Relaxed surfaces of BaPd2Ge2 (I4/mmm)

Miller indices refer to the conventional cell with roughly a = 4.5 Å, c = 10.4 Å. A slab's termination, or an adsorbate's site, needn't be the most stable one. Unless it was free, the lattice is the bulk crystal's, which may come from another functional.

A (001) slab (6 Ba, 12 Ge and 12 Pd atoms), relaxed in PBEsol:
30
Lattice="6.2505 0 0 0 6.2505 0 0 0 32.0599" pbc="T T F"
Ba 0 0 8.154
Ge 3.125 0 9.445
Ge 0 3.125 9.448
Pd 1.598 1.596 10.604
Pd 4.653 1.596 10.604
Pd 1.598 4.654 10.604
Pd 4.653 4.654 10.604
Ge 0 0 11.692
Ge 3.125 3.125 11.864
Ba 3.125 0 13.325
Ba 0 3.125 13.319
Ge 3.125 3.125 14.81
Ge 0 0 14.906
Pd 1.582 1.563 16.03
Pd 4.668 1.563 16.03
Pd 1.582 4.688 16.03
Pd 4.668 4.688 16.03
Ge 0 3.125 17.154
Ge 3.125 0 17.25
Ba 0 0 18.741
Ba 3.125 3.125 18.735
Ge 3.125 0 20.195
Ge 0 3.125 20.368
Pd 1.598 1.529 21.456
Pd 4.653 1.529 21.456
Pd 1.598 4.722 21.456
Pd 4.653 4.722 21.456
Ge 0 0 22.612
Ge 3.125 3.125 22.615
Ba 0 3.125 23.906

A (001) slab (3 Ba, 6 Ge and 6 Pd atoms), relaxed in PBEsol with the first 5 atoms held:
15
Lattice="4.4198 0 0 0 4.4198 0 0 0 30.5328" pbc="T T F"
Ba 2.21 2.21 13.32
Ge 0 0 14.847
Pd 2.21 0 16.03
Pd 0 2.21 16.03
Ge 2.21 2.21 17.213
Ba 0 0 8.1
Ge 2.21 2.21 9.404
Pd 2.21 0 10.642
Pd 0 2.21 10.642
Ge 0 0 11.857
Ba 0 0 18.741
Ge 2.21 2.21 20.31
Pd 2.21 0 21.455
Pd 0 2.21 21.455
Ge 0 0 22.52

A (103) slab (6 Ba, 12 Ge and 12 Pd atoms), relaxed in PBEsol with the first 10 atoms held:
30
Lattice="4.4198 0 0 -2.2099 8.5632 0 0 0 31.186" pbc="T T F"
Pd 0 3.435 13.495
Ge 0 0.975 13.978
Ba 0 6.861 14.194
Ge 2.21 4.184 14.411
Pd 2.21 1.724 14.894
Pd 0 0.013 16.292
Ge 2.21 6.117 16.775
Ba 0 3.439 16.992
Ge 2.21 0.762 17.208
Pd 0 6.865 17.691
Pd 2.21 1.77 8.437
Ba 2.21 5.287 8.469
Ge 0 7.852 8.704
Ge 0 2.719 8.854
Pd 0 0.223 9.189
Pd 0 6.497 10.874
Ge 0 4.07 11.075
Ge 2.21 7.428 11.371
Ba 2.21 1.505 11.501
Pd 2.21 4.956 12.018
Pd 2.21 5.344 19.168
Ba 0 0.232 19.685
Ge 2.21 2.872 19.815
Ge 0 6.231 20.111
Pd 0 3.804 20.312
Pd 2.21 1.514 21.997
Ge 0 7.581 22.332
Ge 0 2.448 22.482
Ba 2.21 5.014 22.717
Pd 2.21 8.53 22.749

A (105) slab (12 Ba, 24 Ge and 24 Pd atoms), relaxed in PBEsol with the first 22 atoms held:
60
Lattice="8.8396 0 0 -2.2099 12.3072 0 0 0 27.4786" pbc="T T F"
Ba 2.21 4.371 11.793
Ba 6.63 4.371 11.793
Ge 0 7.028 12.191
Ge 4.42 7.028 12.191
Pd 0 9.533 12.279
Pd 4.42 9.533 12.279
Pd 2.21 7.548 13.253
Pd 6.63 7.548 13.253
Ge 2.21 10.053 13.341
Ge 6.63 10.053 13.341
Ba 2.21 0.403 13.739
Ba 6.63 0.403 13.739
Ge 0 3.059 14.137
Ge 4.42 3.059 14.137
Pd 0 5.564 14.226
Pd 4.42 5.564 14.226
Pd 2.21 3.58 15.199
Pd 6.63 3.58 15.199
Ge 2.21 6.085 15.288
Ge 6.63 6.085 15.288
Ba 0 8.742 15.686
Ba 4.42 8.742 15.686
Ba 0.058 0.137 8.032
Ge 2.485 2.541 8.639
Ge 6.893 2.597 8.624
Pd 2.393 4.994 8.762
Pd 6.846 5.023 8.766
Ge 4.589 5.841 9.192
Pd 4.677 3.347 9.302
Pd 0.264 3.342 9.388
Ge 0.179 5.857 9.369
Ba 2.231 8.335 9.798
Ba 6.621 8.285 9.873
Ge -0.169 10.838 10.205
Ge 4.29 10.848 10.169
Pd 6.261 0.948 10.336
Pd 1.846 0.965 10.464
Ge 4.118 1.671 11.136
Ge 8.494 1.691 11.238
Pd 2.029 11.443 11.241
Pd 6.431 11.473 11.299
Pd 0.199 1.64 16.18
Pd 4.601 1.669 16.238
Ge -1.864 11.422 16.24
Ge 2.511 11.442 16.343
Pd 4.784 12.148 17.014
Pd 0.369 12.165 17.143
Ge 2.34 2.265 17.309
Ge 6.799 2.275 17.274
Ba 0.009 4.828 17.606
Ba 4.399 4.778 17.68
Ge 6.451 7.256 18.11
Pd 6.366 9.771 18.09
Pd 1.952 9.766 18.176
Ge 2.041 7.272 18.286
Pd -0.217 8.089 18.713
Pd 4.237 8.119 18.717
Ge 4.145 10.572 18.839
Ge -0.263 10.516 18.855
Ba -0.058 0.669 19.446

A (102) slab (7 Ba, 14 Ge and 14 Pd atoms), relaxed in PBEsol with the first 13 atoms held:
35
Lattice="4.4198 0 0 0 13.9873 0 0 0 27.571" pbc="T T F"
Ba 2.21 0.011 12.073
Pd 2.21 3.507 12.073
Pd 2.21 10.501 12.073
Ge 0 11.418 12.82
Ge 2.21 8.188 13.038
Pd 0 2.111 13.785
Ba 0 5.608 13.785
Pd 0 9.104 13.785
Ge 2.21 3.028 14.533
Ge 0 13.785 14.751
Pd 2.21 0.714 15.498
Pd 2.21 7.708 15.498
Ba 2.21 11.205 15.498
Ge 0 5.616 8.096
Ba 2.21 3.03 8.511
Pd 2.21 6.124 8.996
Pd 2.21 13.527 9.064
Ge 0 0.536 9.39
Ge 2.21 11.195 9.735
Ba 0 8.527 10.098
Pd 0 12.138 10.334
Pd 0 4.946 10.515
Ge 0 2.54 11.272
Ge 2.21 5.914 11.386
Ge 2.21 5.301 16.185
Ge 0 8.676 16.299
Pd 0 6.269 17.056
Pd 0 13.065 17.237
Ba 0 2.689 17.473
Ge 2.21 0.02 17.836
Ge 0 10.68 18.181
Pd 2.21 11.676 18.507
Pd 2.21 5.091 18.575
Ba 2.21 8.185 19.06
Ge 0 5.6 19.475
